Relaxed point defects in Tl2In2SiS6 (I4/mcm)

Each is one defect in a periodic cell, named by the atoms that it adds and removes. Nearby atoms may have rearranged, and its site needn't be the most stable one. Unless it was free, the lattice is the bulk crystal's, which may come from another functional.

One interstitial Tl atom (In12S36Si6Tl13, charge +1), relaxed in r2SCAN+rVV10:
67
Lattice="3.89 -3.89 9.4008 3.89 -3.89 -9.4008 15.5601 7.78 0" pbc="T T T"
In 11.591 0.054 -7.775
Tl 3.869 -3.869 -7.463
S 8.937 -2.667 -6.004
S 12.786 -1.189 -5.981
S 10.323 1.154 -5.969
S 18.253 1.216 -5.972
S 14.381 2.673 -5.979
Si 7.733 -3.878 -4.696
Si 11.541 -0.036 -4.664
Si 15.574 3.925 -4.678
Tl 15.523 0.015 -4.453
S 6.531 -2.677 -3.376
S 2.641 -1.199 -3.375
S 12.742 1.204 -3.355
S 20.669 1.277 -3.35
S 10.376 -1.26 -3.347
S 16.778 2.751 -3.348
Tl 11.588 -3.945 -1.904
Tl 3.876 -3.816 -1.871
Tl 7.693 -0.031 -1.925
Tl 11.633 3.909 -1.751
In 7.742 -3.892 -1.584
In 11.573 -0.061 -1.551
In 3.844 0.017 -1.582
In 19.458 0.102 -1.55
In 15.522 3.916 -1.554
Tl 15.53 0.004 -1.08
S 10.273 -6.433 0.015
S 6.4 -5.235 0.012
S 9.077 -2.531 0.005
S 16.888 -2.544 0.038
S 12.966 -1.366 0.023
S 5.199 -1.322 0.001
S 10.296 1.338 0.045
S 6.397 2.558 0.041
S 14.158 2.567 0.038
S 16.861 5.246 0.035
S 12.966 6.464 0.021
S 18.08 1.39 0.051
In 7.736 -3.875 1.603
In 3.849 0.007 1.599
In 11.653 -0.025 1.619
In 19.409 0.04 1.618
Tl 11.63 3.897 1.604
In 15.554 3.868 1.624
Tl 11.577 -3.925 1.914
Tl 3.906 -3.832 1.934
Tl 7.711 -0.001 1.922
S 8.938 -5.09 3.4
S 6.54 -2.668 3.412
S 2.635 -1.194 3.394
S 10.402 -1.213 3.396
S 12.774 1.241 3.428
S 20.631 1.247 3.4
S 16.824 2.759 3.419
Tl 15.52 0.01 4.289
Si 7.74 -3.882 4.714
Si 11.573 -0.013 4.723
Si 15.611 3.947 4.734
S 8.954 -2.676 6.024
S 5.05 -1.202 6.006
S 12.825 -1.194 6.016
S 18.213 1.206 6.028
S 14.41 2.71 6.049
S 10.38 1.161 6.067
Tl 3.891 -3.849 7.496
In 11.637 -0.021 7.849

One interstitial Tl atom (In12S36Si6Tl13, charge +2, atomic moments summing to 0.7 μB), loosely relaxed in r2SCAN+rVV10:
67
Lattice="3.89 -3.89 9.4008 3.89 -3.89 -9.4008 15.5601 7.78 0" pbc="T T T"
In 11.582 0.028 -7.777
Tl 3.884 -3.856 -7.417
S 8.915 -2.653 -5.997
S 5.067 -1.186 -5.991
S 12.767 -1.221 -5.974
S 10.293 1.106 -5.969
S 18.274 1.251 -5.964
S 14.428 2.675 -5.977
Si 7.733 -3.876 -4.681
Si 11.523 -0.069 -4.659
Si 15.594 3.934 -4.671
Tl 15.532 0.008 -4.468
S 8.962 -5.073 -3.385
S 6.511 -2.688 -3.369
S 2.662 -1.218 -3.365
S 12.718 1.193 -3.37
S 10.364 -1.3 -3.335
S 20.683 1.321 -3.332
S 16.796 2.762 -3.336
Tl 7.688 -0.04 -1.974
Tl 11.603 -3.935 -1.891
Tl 3.871 -3.82 -1.873
Tl 11.63 3.904 -1.845
In 7.743 -3.883 -1.576
In 11.559 -0.061 -1.556
In 3.839 0.011 -1.562
In 19.467 0.098 -1.556
In 15.516 3.927 -1.555
Tl 15.525 -0.005 -1.018
S 10.25 -6.44 0.023
S 6.415 -5.235 0.019
S 16.874 -2.564 0.04
S 9.055 -2.521 0.02
S 12.929 -1.387 0.027
S 5.213 -1.322 0.015
S 10.258 1.317 0.032
S 6.389 2.532 0.032
S 14.174 2.58 0.048
S 16.867 5.269 0.024
S 13.005 6.493 0.012
S 18.108 1.406 0.051
In 7.73 -3.873 1.617
In 3.845 0.009 1.602
In 11.601 -0.038 1.613
In 19.453 0.053 1.617
Tl 11.627 3.906 1.554
In 15.559 3.897 1.624
Tl 11.565 -3.92 1.917
Tl 3.914 -3.831 1.914
Tl 7.69 -0.008 1.999
S 6.516 -2.683 3.431
S 2.656 -1.207 3.405
S 10.383 -1.23 3.41
S 12.731 1.229 3.425
S 20.653 1.268 3.409
S 16.865 2.816 3.42
Tl 15.528 0.021 4.168
Si 7.741 -3.887 4.722
Si 11.561 -0.026 4.736
Si 15.638 3.986 4.739
S 8.931 -2.67 6.038
S 12.833 -1.211 6.012
S 18.211 1.214 6.02
S 14.442 2.716 6.024
S 10.369 1.148 6.081
Tl 3.893 -3.839 7.427
In 11.643 -0.045 7.848

One interstitial In atom (In13S36Si6Tl12, charge +3), loosely relaxed in r2SCAN+rVV10:
67
Lattice="3.89 -3.89 9.4008 3.89 -3.89 -9.4008 15.5601 7.78 0" pbc="T T T"
In 11.484 0.051 -7.789
Tl 3.885 -3.842 -7.459
S 12.868 -1.08 -6.073
S 8.977 -2.676 -6.011
S 5.064 -1.225 -6.014
S 14.394 2.556 -5.961
S 10.317 1.189 -5.923
Si 7.765 -3.884 -4.704
Si 11.64 0.013 -4.697
Si 15.564 3.886 -4.707
S 16.898 2.732 -3.473
S 6.586 -2.66 -3.382
S 2.662 -1.21 -3.395
S 10.529 -1.232 -3.358
S 12.812 1.316 -3.422
S 20.56 1.232 -3.347
S 14.325 4.982 -3.344
Tl 15.572 0.024 -3.039
Tl 11.541 -4.001 -1.965
Tl 4.012 -3.769 -1.941
Tl 7.744 -0.026 -1.944
Tl 11.645 3.891 -1.862
In 7.785 -3.883 -1.584
In 19.411 -0.066 -1.612
In 3.866 0.011 -1.595
In 11.644 0.082 -1.613
In 15.712 3.87 -1.623
S 10.281 -6.456 0.007
S 6.415 -5.232 -0.002
S 9.138 -2.531 0.003
S 16.672 -2.321 0.004
S 5.239 -1.311 -0.009
S 13.219 -1.14 -0.016
In 15.526 0.013 -0.004
S 17.861 1.146 0.015
S 10.342 1.372 0.013
S 14.417 2.355 -0.005
S 6.377 2.572 -0.009
S 16.925 5.228 0.004
S 12.951 6.411 -0.014
In 7.773 -3.878 1.586
In 19.418 -0.094 1.614
In 3.871 0.002 1.594
In 11.656 0.054 1.608
In 15.7 3.867 1.621
Tl 4.008 -3.767 1.948
Tl 7.739 -0.034 1.948
Tl 11.666 3.871 1.862
Tl 11.533 -4 1.953
Tl 15.578 -0.027 3.035
S 20.548 1.237 3.339
S 14.326 4.988 3.349
S 6.581 -2.662 3.397
S 2.654 -1.202 3.397
S 10.519 -1.226 3.361
S 12.825 1.304 3.411
S 16.879 2.714 3.462
Si 7.768 -3.891 4.703
Si 11.642 0.018 4.692
Si 15.565 3.884 4.704
S 10.342 1.207 5.931
S 8.985 -2.684 6.007
S 5.067 -1.222 6
S 14.385 2.574 5.967
S 12.87 -1.084 6.059
Tl 3.892 -3.835 7.453
In 11.502 0.053 7.786

One interstitial In atom (In13S36Si6Tl12, charge +1), relaxed in r2SCAN+rVV10:
67
Lattice="3.89 -3.89 9.4008 3.89 -3.89 -9.4008 15.5601 7.78 0" pbc="T T T"
In 11.593 0.043 -7.817
Tl 3.88 -3.854 -7.487
S 8.948 -2.666 -5.999
S 5.042 -1.207 -6
S 12.813 -1.17 -6.028
S 10.316 1.13 -5.995
S 18.211 1.204 -6.041
S 14.42 2.684 -6.038
Si 7.743 -3.878 -4.686
Si 11.566 -0.028 -4.695
Si 15.616 3.937 -4.743
Tl 15.516 0.008 -4.381
S 16.853 2.752 -3.451
S 8.952 -5.085 -3.386
S 6.546 -2.664 -3.373
S 2.636 -1.218 -3.378
S 10.435 -1.247 -3.35
S 12.777 1.237 -3.42
S 20.607 1.258 -3.381
Tl 11.6 -3.941 -1.88
Tl 3.91 -3.832 -1.931
Tl 7.731 0.019 -1.899
Tl 11.676 3.902 -1.853
In 7.757 -3.873 -1.579
In 3.832 0 -1.581
In 11.673 -0.012 -1.595
In 19.351 0.046 -1.623
In 15.6 3.843 -1.636
S 14.215 2.505 -0.051
S 10.269 -6.448 0.02
S 6.403 -5.228 0.004
S 9.082 -2.526 0.026
S 16.835 -2.469 -0.003
S 5.207 -1.317 0.003
S 13.036 -1.322 -0.014
S 10.312 1.322 -0.005
S 17.99 1.335 -0.017
S 6.411 2.568 -0.016
S 16.859 5.246 -0.036
In 15.51 0.046 1.003
In 7.731 -3.877 1.607
In 11.594 -0.081 1.58
In 3.859 0.009 1.604
In 19.438 0.067 1.552
Tl 11.612 3.883 1.57
In 15.533 3.905 1.554
Tl 11.576 -3.96 1.92
Tl 3.897 -3.804 1.875
Tl 7.707 -0.019 1.969
S 20.644 1.286 3.331
S 6.527 -2.681 3.417
S 10.39 -1.265 3.379
S 2.646 -1.194 3.401
S 12.719 1.223 3.375
S 16.809 2.782 3.357
Tl 15.51 0.007 4.216
Si 7.734 -3.892 4.72
Si 11.54 -0.023 4.695
Si 15.574 3.939 4.674
S 8.942 -2.686 6.029
S 12.797 -1.17 6.006
S 10.318 1.163 6
S 18.265 1.193 5.987
S 14.372 2.673 5.956
Tl 19.409 3.921 7.46
In 11.602 0.073 7.801
S 16.838 2.588 9.344

One interstitial In atom (In13S36Si6Tl12, charge +2, atomic moments summing to 0.6 μB), relaxed in r2SCAN+rVV10:
67
Lattice="3.89 -3.89 9.4008 3.89 -3.89 -9.4008 15.5601 7.78 0" pbc="T T T"
In 11.52 0.022 -7.802
Tl 3.877 -3.841 -7.452
S 8.949 -2.663 -5.993
S 5.044 -1.207 -5.998
S 12.823 -1.136 -6.046
S 10.273 1.118 -5.975
S 14.413 2.643 -6.031
Si 7.74 -3.875 -4.686
Si 11.575 -0.01 -4.7
Si 15.589 3.913 -4.727
Tl 15.525 0.016 -4.335
S 16.874 2.754 -3.459
S 8.94 -5.092 -3.383
S 6.549 -2.662 -3.368
S 2.641 -1.209 -3.377
S 12.777 1.298 -3.45
S 14.329 5.018 -3.375
S 10.49 -1.241 -3.326
S 20.56 1.251 -3.346
Tl 11.555 -3.974 -1.922
Tl 3.931 -3.792 -1.933
Tl 7.747 -0.003 -1.918
Tl 11.648 3.909 -1.83
In 7.751 -3.879 -1.572
In 3.843 0.01 -1.58
In 19.33 -0.015 -1.62
In 11.705 0.056 -1.611
In 15.639 3.825 -1.627
S 10.264 -6.454 0.023
S 6.394 -5.232 0.011
S 9.087 -2.525 0.024
S 16.718 -2.381 0.025
S 5.213 -1.307 0.008
S 13.175 -1.198 -0.006
S 17.869 1.223 0.004
S 10.322 1.332 -0.012
S 14.317 2.406 -0.005
S 6.397 2.558 -0.034
S 16.863 5.246 -0.032
In 15.519 0.018 0.624
In 7.733 -3.88 1.606
In 3.856 0.01 1.61
In 11.611 -0.031 1.586
In 19.433 0.031 1.577
Tl 11.626 3.887 1.628
In 15.605 3.892 1.584
Tl 11.538 -3.99 1.927
Tl 3.931 -3.768 1.918
Tl 7.708 -0.038 1.97
S 20.589 1.289 3.345
S 6.537 -2.67 3.416
S 10.442 -1.258 3.365
S 2.638 -1.193 3.408
S 12.733 1.271 3.372
S 16.858 2.779 3.395
S 14.322 5.047 3.357
Tl 15.509 0.005 4.14
Si 7.739 -3.884 4.722
Si 11.56 0.008 4.688
Si 15.575 3.912 4.687
S 14.376 2.612 5.948
S 8.95 -2.674 6.025
S 12.825 -1.102 6.026
S 10.29 1.17 5.968
Tl 19.409 3.927 7.467
In 11.535 0.092 7.789
S 16.83 2.579 9.36

S in place of one Tl atom (In12S37Si6Tl11, charge +1), relaxed in r2SCAN+rVV10:
66
Lattice="3.89 -3.89 9.4008 3.89 -3.89 -9.4008 15.5601 7.78 0" pbc="T T T"
In 11.612 -0.022 -7.857
S 12.815 -1.239 -6.065
S 8.83 -2.77 -6.044
S 5.147 -1.261 -5.999
S 10.445 1.216 -6.049
S 18.699 1.609 -5.974
S 14.377 2.664 -6.044
S 19.839 3.382 -5.989
Si 11.64 -0.012 -4.752
Si 15.585 3.863 -4.734
Si 7.661 -3.801 -4.613
S 2.655 -1.179 -3.41
S 10.399 -1.194 -3.444
S 12.869 1.172 -3.432
S 16.714 2.606 -3.395
S 6.497 -2.617 -3.322
S 20.874 1.188 -3.25
Tl 11.653 3.911 -2.192
Tl 11.638 -3.878 -2.116
Tl 19.348 3.921 -2.112
Tl 7.773 0.052 -1.885
Tl 15.497 0.005 -1.845
In 7.714 -3.934 -1.575
In 3.868 0.045 -1.641
In 11.616 0.001 -1.638
In 19.417 0.016 -1.565
In 15.539 3.906 -1.632
S 10.271 -6.344 -0.089
S 12.99 -1.328 -0.057
S 6.375 2.558 -0.068
S 16.993 5.246 -0.096
S 12.977 6.337 -0.086
S 6.39 -5.289 0.007
S 9.089 -2.603 -0.017
S 16.898 -2.57 -0.023
S 5.122 -1.325 0.014
S 10.331 1.382 -0.028
S 18.158 1.339 0.074
S 14.241 2.639 0.065
In 3.725 0.07 1.489
In 15.718 3.956 1.522
In 7.824 -4.041 1.588
In 19.581 -0.07 1.588
In 11.682 0.026 1.552
Tl 4.045 -3.974 1.752
Tl 11.647 -3.82 1.846
Tl 11.597 3.869 1.753
Tl 7.736 -0.085 1.909
Tl 15.604 -0.006 1.99
S 6.62 -2.736 3.347
S 10.441 -1.163 3.342
S 2.403 -1.147 3.355
S 20.79 1.095 3.385
S 12.881 1.234 3.352
S 16.838 2.792 3.376
Si 7.804 -3.925 4.676
Si 11.657 0.036 4.653
Si 15.816 3.976 4.804
S 4.924 -1.257 5.93
S 14.354 2.883 5.881
S 9.017 -2.7 5.973
S 12.842 -1.202 5.955
S 18.292 1.229 5.951
S 10.479 1.259 5.973
In 11.649 0.008 7.766
Tl 19.461 3.84 7.912

S in place of one In atom (In11S37Si6Tl12, charge +1), relaxed in r2SCAN+rVV10:
66
Lattice="3.89 -3.89 9.4008 3.89 -3.89 -9.4008 15.5601 7.78 0" pbc="T T T"
In 11.697 0.035 -7.842
Tl 19.452 3.711 -7.536
S 12.913 -1.18 -6.059
S 10.497 1.236 -6.04
S 18.22 1.181 -5.994
S 14.362 2.688 -6.007
S 8.961 -2.713 -5.942
Si 11.708 0.023 -4.743
Si 15.573 3.903 -4.711
Si 7.76 -3.928 -4.646
S 10.473 -1.22 -3.496
S 12.873 1.178 -3.358
S 20.637 1.165 -3.375
S 16.768 2.685 -3.397
S 6.557 -2.742 -3.306
S 2.641 -1.292 -3.299
Tl 11.71 -3.828 -2.023
Tl 7.873 0.018 -2.013
Tl 19.388 3.782 -2.003
Tl 15.509 -0.029 -1.933
Tl 11.64 3.809 -1.939
In 11.588 -0.108 -1.608
In 19.389 -0.073 -1.594
In 15.504 3.822 -1.589
In 8.043 -3.642 -1.488
In 3.888 -0.02 -1.505
S 9.527 -2.239 -0.289
S 16.93 -2.53 -0.047
S 5.225 -1.373 0.043
S 13.073 -1.326 -0.022
S 10.356 1.368 -0.015
S 18.166 1.367 0.008
S 6.46 2.547 -0.015
S 14.158 2.483 -0.014
S 16.84 5.179 0.021
S 13.057 6.482 -0.003
S 10.301 -6.479 0.051
S 6.75 -4.839 0.535
In 11.725 0.028 1.564
In 19.467 -0.005 1.606
In 15.464 3.811 1.596
Tl 11.712 -3.795 1.677
In 3.904 -0.007 1.65
Tl 7.896 0.042 1.699
S 7.727 -3.693 1.899
Tl 15.573 -0.031 1.929
Tl 11.643 3.894 1.927
Tl 19.235 3.875 1.855
S 8.744 -4.949 3.254
S 10.479 -1.192 3.343
S 6.428 -2.845 3.405
S 2.657 -1.231 3.438
S 12.905 1.229 3.368
S 20.668 1.23 3.396
S 16.733 2.656 3.389
Si 11.685 0.009 4.658
Si 15.533 3.857 4.709
Si 7.65 -3.922 4.854
S 8.92 -2.727 6.006
S 12.885 -1.205 5.964
S 10.487 1.213 5.977
S 18.245 1.198 6.016
S 14.323 2.639 6.001
S 5.049 -1.257 6.086
Tl 19.374 3.806 7.392
In 11.69 0.001 7.774

Si in place of one S atom (In12S35Si7Tl12, charge -2), relaxed in r2SCAN+rVV10:
66
Lattice="3.89 -3.89 9.4008 3.89 -3.89 -9.4008 15.5601 7.78 0" pbc="T T T"
In 11.622 -0.041 -7.804
Tl 3.856 -3.736 -7.551
S 8.913 -2.75 -5.972
S 5.002 -1.288 -6.012
S 12.917 -1.16 -6.011
S 10.509 1.242 -5.999
S 18.251 1.212 -6.007
S 14.336 2.669 -5.999
Si 7.69 -3.978 -4.689
Si 11.713 0.036 -4.699
Si 15.547 3.879 -4.698
S 6.496 -2.775 -3.391
S 2.614 -1.285 -3.356
S 10.477 -1.199 -3.441
S 20.645 1.191 -3.389
S 16.771 2.69 -3.403
S 12.881 1.202 -3.326
Tl 4.046 -3.919 -1.856
Tl 15.54 0.009 -1.91
Tl 11.673 3.87 -1.916
Tl 11.55 -3.884 -1.845
Tl 7.799 -0.12 -1.799
In 11.597 -0.065 -1.566
In 3.852 -0.031 -1.613
In 19.426 -0.008 -1.602
In 15.625 3.946 -1.6
In 7.974 -3.705 -1.537
S 10.332 -6.452 0.007
S 6.478 -5.193 -0.004
S 16.872 -2.583 -0.001
Si 9.419 -2.25 0.004
S 5.218 -1.339 -0.01
S 13.138 -1.253 -0.012
S 18.087 1.304 0.008
S 10.42 1.466 0.007
S 6.406 2.51 -0.004
S 14.275 2.605 -0.004
S 16.949 5.281 -0.003
S 12.973 6.418 -0.015
In 7.959 -3.7 1.536
In 11.593 -0.09 1.558
In 3.861 -0.038 1.61
In 19.434 -0.028 1.596
In 15.618 3.953 1.592
Tl 4.05 -3.922 1.844
Tl 11.546 -3.877 1.804
Tl 7.779 -0.131 1.847
Tl 15.533 -0.003 1.909
Tl 11.681 3.864 1.901
S 12.868 1.2 3.315
S 6.484 -2.779 3.405
S 2.608 -1.274 3.356
S 10.468 -1.201 3.443
S 20.637 1.194 3.38
S 16.769 2.692 3.385
Si 7.69 -3.983 4.688
Si 11.709 0.037 4.695
Si 15.552 3.88 4.69
S 8.918 -2.758 5.969
S 5.007 -1.291 5.996
S 12.92 -1.164 5.994
S 10.516 1.244 6.008
S 18.251 1.208 6.009
S 14.342 2.669 5.993
Tl 3.861 -3.727 7.548
In 11.638 -0.049 7.8

Si in place of one In atom (In11S36Si7Tl12, charge +1), loosely relaxed in r2SCAN+rVV10:
66
Lattice="3.89 -3.89 9.4008 3.89 -3.89 -9.4008 15.5601 7.78 0" pbc="T T T"
In 11.702 0.042 -7.811
Tl 19.443 3.785 -7.496
S 8.981 -2.687 -5.974
S 12.884 -1.189 -6.012
S 10.476 1.219 -6
S 18.234 1.195 -5.999
S 14.348 2.687 -6.018
Si 7.78 -3.891 -4.66
Si 11.677 0.006 -4.694
Si 15.563 3.9 -4.719
S 2.693 -1.202 -3.486
S 10.468 -1.204 -3.382
S 12.892 1.219 -3.393
S 20.659 1.205 -3.382
S 16.764 2.687 -3.407
S 8.979 -5.091 -3.321
S 6.585 -2.697 -3.308
Tl 11.747 -3.873 -1.98
Tl 7.795 0.087 -1.984
Tl 19.369 3.872 -1.988
Tl 15.558 0.007 -1.932
Tl 11.67 3.894 -1.932
In 3.885 0.002 -1.632
In 11.682 0.028 -1.599
In 19.426 -0.008 -1.6
In 15.52 3.847 -1.598
In 7.785 -3.897 -1.484
S 10.347 -6.458 -0.017
S 16.939 -2.505 -0.002
S 12.985 -1.362 -0.018
S 5.22 -1.33 -0.039
S 10.305 1.317 0.005
S 18.138 1.368 0.003
S 14.182 2.514 -0.003
S 6.467 2.58 -0.013
S 16.874 5.205 -0.014
S 13.036 6.469 -0.019
S 6.573 -5.107 0.368
S 8.991 -2.685 0.368
In 3.901 -0.01 1.598
In 11.68 -0.001 1.588
In 19.454 -0.009 1.588
In 15.52 3.86 1.591
Si 7.78 -3.893 1.665
Tl 11.774 -3.881 1.9
Tl 15.56 0.004 1.94
Tl 7.794 0.096 1.897
Tl 11.673 3.891 1.938
Tl 19.357 3.877 1.894
S 8.904 -5.018 3.142
S 6.655 -2.77 3.147
S 2.688 -1.201 3.425
S 10.456 -1.206 3.375
S 12.874 1.216 3.383
S 20.659 1.215 3.375
S 16.753 2.68 3.39
Si 7.779 -3.892 4.628
Si 11.662 0 4.681
Si 15.557 3.886 4.707
S 8.978 -2.696 5.915
S 12.874 -1.2 5.995
S 10.465 1.204 6.007
S 18.248 1.208 6.005
S 14.345 2.671 6.009
Tl 19.432 3.816 7.423
In 11.717 0.041 7.806

Tl in place of one S atom (In12S35Si6Tl13, charge +1), relaxed in r2SCAN+rVV10:
66
Lattice="3.89 -3.89 9.4008 3.89 -3.89 -9.4008 15.5601 7.78 0" pbc="T T T"
In 11.667 0.022 -7.745
Tl 19.421 3.822 -7.569
S 9.025 -2.732 -6.103
S 5.093 -1.299 -6.142
S 14.357 2.627 -5.989
S 12.913 -1.163 -5.949
S 10.472 1.176 -5.898
Si 7.784 -3.926 -4.804
Si 15.595 3.85 -4.728
Si 11.731 0.017 -4.589
S 6.604 -2.704 -3.493
S 20.543 1.027 -3.469
S 2.749 -1.217 -3.443
S 16.822 2.649 -3.44
S 10.566 -1.249 -3.29
S 12.915 1.196 -3.257
Tl 7.942 0.014 -2.279
Tl 19.45 3.882 -1.95
In 7.808 -3.932 -1.711
Tl 15.51 0.033 -1.659
In 3.979 0.083 -1.72
Tl 11.8 3.787 -1.692
In 15.606 3.842 -1.653
In 19.438 -0.044 -1.577
In 11.731 0.017 -1.379
Tl 11.821 -3.763 -1.347
S 5.285 -1.339 -0.154
S 6.46 -5.271 -0.123
S 9.136 -2.573 -0.117
S 14.234 2.497 -0.084
S 10.256 1.339 0.023
S 18.131 1.297 -0.005
S 6.502 2.569 -0.042
S 16.928 5.187 -0.029
S 13.022 6.412 -0.038
S 16.951 -2.541 0.1
S 12.987 -1.427 0.126
Tl 7.833 -0.011 1.271
In 7.797 -3.944 1.474
In 3.926 -0.078 1.485
In 15.545 3.827 1.516
In 19.422 -0.099 1.595
Tl 15.476 -0.09 1.919
Tl 11.628 3.776 1.872
Tl 19.451 3.787 1.929
In 11.098 -0.519 2.027
Tl 11.671 -3.852 2.206
S 12.954 1.25 3.096
S 6.599 -2.756 3.288
S 2.683 -1.233 3.289
S 20.68 1.159 3.332
S 16.721 2.569 3.31
S 14.297 4.997 3.316
Si 7.819 -3.966 4.582
Si 15.488 3.762 4.562
Tl 7.883 -0.008 4.668
Si 12.711 0.987 5.12
S 9.109 -2.733 5.797
S 5.108 -1.254 5.888
S 14.262 2.538 5.935
S 13.232 -0.89 5.966
S 18.294 1.188 5.975
S 10.85 1.459 6.017
Tl 19.481 3.819 7.394
In 11.825 -0.013 7.838
S 6.524 -2.539 9.327

Tl in place of one S atom (In12S35Si6Tl13, charge +3), relaxed in r2SCAN+rVV10:
66
Lattice="3.89 -3.89 9.4008 3.89 -3.89 -9.4008 15.5601 7.78 0" pbc="T T T"
In 11.588 -0.086 -7.855
Tl 19.423 3.891 -7.368
S 8.956 -2.802 -6.108
S 12.816 -1.307 -6.065
S 10.396 1.07 -6.019
S 18.205 1.177 -5.946
S 14.345 2.671 -5.935
Si 7.745 -3.975 -4.765
Si 11.607 -0.135 -4.721
Si 15.55 3.877 -4.617
S 6.487 -2.781 -3.475
S 10.389 -1.45 -3.498
S 2.703 -1.156 -3.452
S 12.746 1.024 -3.336
S 20.507 1.034 -3.3
S 16.726 2.629 -3.33
S 14.315 5.064 -3.325
Tl 7.724 -0.232 -2.351
Tl 19.365 3.863 -1.904
Tl 11.453 -4.003 -1.759
Tl 11.751 3.716 -1.752
In 7.645 -4.014 -1.658
Tl 15.424 0.076 -1.681
In 11.435 -0.275 -1.625
In 3.869 0.028 -1.642
In 15.554 3.879 -1.559
In 19.379 -0.055 -1.429
S 9.063 -2.59 -0.166
S 6.388 2.504 -0.152
S 5.17 -1.406 -0.106
S 10.305 -6.466 -0.014
S 6.367 -5.286 0.022
S 16.872 -2.618 0.017
S 12.995 -1.372 -0.003
S 10.336 1.304 -0.02
S 18.059 1.303 0.119
S 14.159 2.5 0.094
S 16.859 5.177 0.061
S 12.974 6.389 0.089
In 12.404 0.696 1.136
Tl 7.598 -0.034 1.208
In 7.77 -3.902 1.525
In 3.798 -0.151 1.548
In 19.494 0.027 1.695
In 15.538 3.865 1.664
Tl 11.681 -4.043 1.916
Tl 15.774 -0.169 2.044
Tl 11.542 4.114 1.998
Tl 19.482 3.853 2.066
S 13.212 1.58 3.236
S 9.012 -5.065 3.329
S 6.698 -2.568 3.336
S 2.609 -1.31 3.378
S 16.749 2.626 3.435
S 20.668 1.204 3.496
Tl 9.556 -0.471 3.902
Si 7.804 -3.866 4.635
Si 15.494 3.802 4.684
Si 12.749 1.053 5.205
S 9.046 -2.662 5.95
S 13.157 -0.9 5.871
S 5.033 -1.291 5.965
S 10.822 1.514 5.963
S 14.248 2.544 6.048
Tl 19.418 3.839 7.515
In 11.704 -0.072 7.761

Tl in place of one S atom (In12S35Si6Tl13, charge -1), relaxed in r2SCAN+rVV10:
66
Lattice="3.89 -3.89 9.4008 3.89 -3.89 -9.4008 15.5601 7.78 0" pbc="T T T"
In 11.751 0.073 -7.652
Tl 19.358 3.8 -7.599
S 9.038 -2.778 -6.159
S 5.116 -1.361 -6.189
S 14.305 2.629 -5.968
S 12.977 -1.099 -5.846
S 10.477 1.19 -5.833
Si 7.812 -3.966 -4.848
Si 15.554 3.851 -4.727
Si 11.751 0.063 -4.509
S 6.643 -2.721 -3.553
S 2.743 -1.26 -3.494
S 20.751 1.216 -3.439
S 16.78 2.67 -3.416
S 10.591 -1.192 -3.219
S 12.929 1.286 -3.209
S 14.526 -2.356 -3.073
Tl 8.036 0.176 -2.193
Tl 3.938 -3.9 -2.025
Tl 11.626 3.901 -1.88
In 7.869 -3.915 -1.774
In 3.977 0.035 -1.759
Tl 11.949 -3.666 -1.553
Tl 15.637 0.041 -1.622
In 19.532 0.049 -1.622
In 15.575 3.875 -1.623
In 11.782 0.102 -1.326
S 6.497 -5.265 -0.183
S 9.179 -2.607 -0.151
S 5.228 -1.394 -0.166
S 10.221 1.39 0.015
S 18.198 1.369 -0.004
S 14.215 2.572 -0.011
S 16.94 5.203 -0.028
S 13.031 6.428 -0.038
S 13.053 -1.402 0.097
S 6.512 2.657 0.11
S 17.031 -2.489 0.197
Tl 7.737 -0.036 1.204
In 7.854 -3.975 1.425
In 3.88 -0.08 1.452
In 19.338 -0.163 1.571
In 15.583 3.882 1.579
Tl 19.474 3.765 1.848
In 10.995 -0.648 1.925
Tl 11.726 3.586 1.94
Tl 11.748 -3.899 2.044
Tl 15.158 0.03 2.083
S 6.649 -2.802 3.245
S 2.684 -1.265 3.252
S 12.613 1.045 3.298
S 20.635 1.123 3.309
S 16.795 2.673 3.364
S 14.402 5.102 3.382
Si 7.842 -4.032 4.535
Tl 8.385 -0.152 4.485
Si 15.614 3.896 4.681
Si 11.356 0.078 4.797
S 9.15 -2.846 5.771
S 5.141 -1.284 5.841
S 12.827 -1.083 6.04
S 18.273 1.202 5.989
S 14.399 2.726 5.997
Tl 3.954 -3.896 7.388
In 11.831 0.107 7.941
S 6.528 -2.551 9.259

Tl in place of one S atom (In12S35Si6Tl13, charge -3), loosely relaxed in r2SCAN+rVV10:
66
Lattice="3.89 -3.89 9.4008 3.89 -3.89 -9.4008 15.5601 7.78 0" pbc="T T T"
In 11.705 -0.003 -7.738
Tl 19.284 3.747 -7.616
S 14.333 2.557 -6.094
S 9.285 -2.792 -5.93
S 12.939 -1.169 -5.92
S 10.565 1.228 -5.923
S 4.874 -1.77 -5.841
Tl 7.619 -0.1 -5.609
Si 15.561 3.802 -4.857
Si 7.901 -3.991 -4.836
Si 11.782 0.053 -4.58
S 20.7 1.312 -3.558
S 6.728 -2.766 -3.499
S 2.388 -1.32 -3.539
S 16.81 2.658 -3.531
S 10.593 -1.133 -3.264
S 12.992 1.258 -3.285
Tl 3.881 -3.531 -2.134
Tl 7.879 0.116 -2.098
Tl 11.643 3.873 -1.953
In 7.92 -3.957 -1.724
Tl 15.624 -0.044 -1.732
In 19.498 0.121 -1.749
In 15.571 3.845 -1.749
In 3.158 0.429 -1.608
Tl 11.901 -3.738 -1.39
In 11.796 0.092 -1.39
S 9.121 -2.46 -0.218
S 16.916 5.219 -0.184
S 6.718 -5.326 -0.053
S 5.082 -1.044 -0.095
S 18.179 1.416 -0.124
S 14.258 2.546 -0.099
S 13.17 -1.383 -0.021
S 10.255 1.327 -0.001
S 6.564 2.569 0
S 17.022 -2.547 0.129
S 10.88 -5.073 1.027
Tl 7.701 -0.153 1.291
In 19.283 -0.133 1.445
In 8.444 -4.265 1.478
In 3.974 0.459 1.487
In 15.668 3.861 1.457
Tl 4.271 -3.632 1.57
In 11.092 -0.913 1.831
Tl 11.694 3.444 1.836
Tl 15.205 0.023 1.976
S 6.894 -2.935 3.098
S 2.789 -1.083 3.115
S 12.662 0.932 3.208
S 20.596 1.097 3.171
S 14.395 5.043 3.24
S 16.91 2.757 3.265
Si 7.674 -4.204 4.648
Tl 8.445 -0.386 4.602
Si 15.654 3.913 4.564
Si 11.457 -0.07 4.72
S 8.936 -3.032 5.9
S 5.104 -1.416 5.857
S 18.228 1.112 5.856
S 14.453 2.709 5.864
S 12.942 -1.175 6.013
S 10.714 1.434 6.198
Tl 19.382 3.862 7.387
In 11.862 0.03 7.857
S 16.847 2.551 9.23
